Relaxed point defects in La2ZrO5 (Pnma)

Each is one defect in a periodic cell, named by the atoms that it adds and removes. Nearby atoms may have rearranged, and its site needn't be the most stable one. Unless it was free, the lattice is the bulk crystal's, which may come from another functional.

Zr in place of one La atom (La31O80Zr17, charge +1), loosely relaxed in r2SCAN:
128
Lattice="7.7648 -7.8136 0 7.7648 7.8136 0 0 0 16.5256" pbc="T T T"
O 6.624 0.978 0.019
O 4.632 -0.978 0.528
O 12.358 -0.982 0.523
O 4.635 2.931 0.53
O 12.346 2.935 0.533
Zr 12.594 0.977 1.144
Zr 4.847 -2.929 1.163
Zr 12.611 -2.931 1.165
Zr 4.856 0.976 1.176
La 8.651 -6.838 1.355
La 8.656 -2.936 1.361
La 8.679 0.975 1.352
La 8.664 4.89 1.36
O 3.206 -2.922 2.494
O 10.968 -2.937 2.492
O 3.201 0.977 2.509
O 10.98 0.974 2.504
O 13.908 0.977 2.715
O 6.13 -2.927 2.754
O 6.121 0.977 2.788
O 6.126 4.881 2.758
O 8.598 6.846 2.849
O 8.598 -4.893 2.85
O 8.599 -0.984 2.859
O 8.6 2.937 2.857
La 10.617 -4.894 4.007
La 2.852 -0.967 4.006
La 10.61 -0.969 4.014
La 10.61 2.922 4.014
La 6.733 -4.881 4.229
La 14.499 -0.978 4.229
La 6.754 -0.975 4.257
La 6.758 2.929 4.257
O 4.719 -0.967 5.374
O 12.48 -0.948 5.38
O 4.72 2.921 5.374
O 12.48 2.9 5.378
O 10.045 -2.937 5.55
O 2.266 0.977 5.526
O 9.946 0.976 5.469
O 10.043 4.89 5.549
O 7.128 -6.835 5.736
O 7.094 -2.957 5.795
O 7.071 0.977 5.78
O 7.093 4.909 5.797
La 4.693 -2.931 6.831
La 12.456 -2.931 6.835
La 4.796 0.977 6.888
La 12.615 0.978 6.919
Zr 8.733 -6.836 7.105
Zr 8.724 -2.944 7.128
Zr 8.727 0.977 7.105
Zr 8.724 4.896 7.128
O 8.484 -0.985 7.731
O 8.488 2.938 7.735
O 8.517 -4.903 7.796
O 8.515 6.856 7.793
O 10.518 0.976 8.241
O 5.052 -4.835 8.285
O 10.493 -2.947 8.287
O 5.053 -1.017 8.286
O 12.82 -1.024 8.282
O 2.763 0.974 8.285
O 5.05 2.969 8.289
O 10.496 4.904 8.287
O 6.928 -6.837 8.714
O 7.04 0.977 8.843
O 7.176 -2.961 9.014
O 7.177 4.913 9.014
Zr 6.782 -4.917 9.466
Zr 6.801 -0.977 9.471
Zr 14.547 -0.944 9.464
Zr 6.799 2.931 9.472
La 3.015 -0.955 9.67
La 10.772 -0.982 9.658
La 3.003 2.908 9.665
La 10.763 2.934 9.657
O 8.429 -0.962 10.826
O 8.427 2.917 10.829
O 8.342 -5.233 10.948
O 8.343 7.187 10.947
O 5.434 -4.849 11.005
O 5.454 -0.95 11.021
O 13.199 -1.011 11.002
O 5.455 2.902 11.024
O 10.833 0.977 11.14
O 10.765 -2.976 11.152
O 2.998 -2.886 11.151
O 2.915 0.979 11.29
La 8.742 -2.966 12.23
La 8.743 4.92 12.233
Zr 1.09 0.972 12.293
La 8.822 0.976 12.318
La 4.873 -2.935 12.518
La 4.881 0.974 12.548
La 12.739 0.975 12.45
La 4.879 4.889 12.517
O 7.115 -6.837 13.419
O 6.928 -2.955 13.622
O 1.709 -0.709 13.649
O 6.929 4.909 13.624
O 9.462 -5.14 13.654
O 9.416 -1.066 13.728
O 6.934 0.975 13.655
O 9.42 3.019 13.726
O 4.586 -0.986 14.018
O 12.351 -0.936 13.999
O 4.584 2.938 14.016
O 12.355 2.888 14.001
La 6.886 -4.898 15.096
La 6.87 -0.984 15.15
La 6.872 2.936 15.145
La 6.872 6.849 15.101
Zr 10.69 -0.989 15.33
Zr 2.928 -0.935 15.316
Zr 2.927 2.889 15.316
Zr 10.692 2.942 15.33
O 10.92 -2.956 15.904
O 3.153 -2.904 15.903
O 3.181 0.978 16.016
O 10.89 0.976 15.958
O 8.916 -4.887 16.444
O 1.147 -0.973 16.44
O 6.614 -2.964 16.515
O 8.924 -0.989 16.488
O 14.358 0.978 16.468
O 8.924 2.941 16.487
O 6.617 4.913 16.518
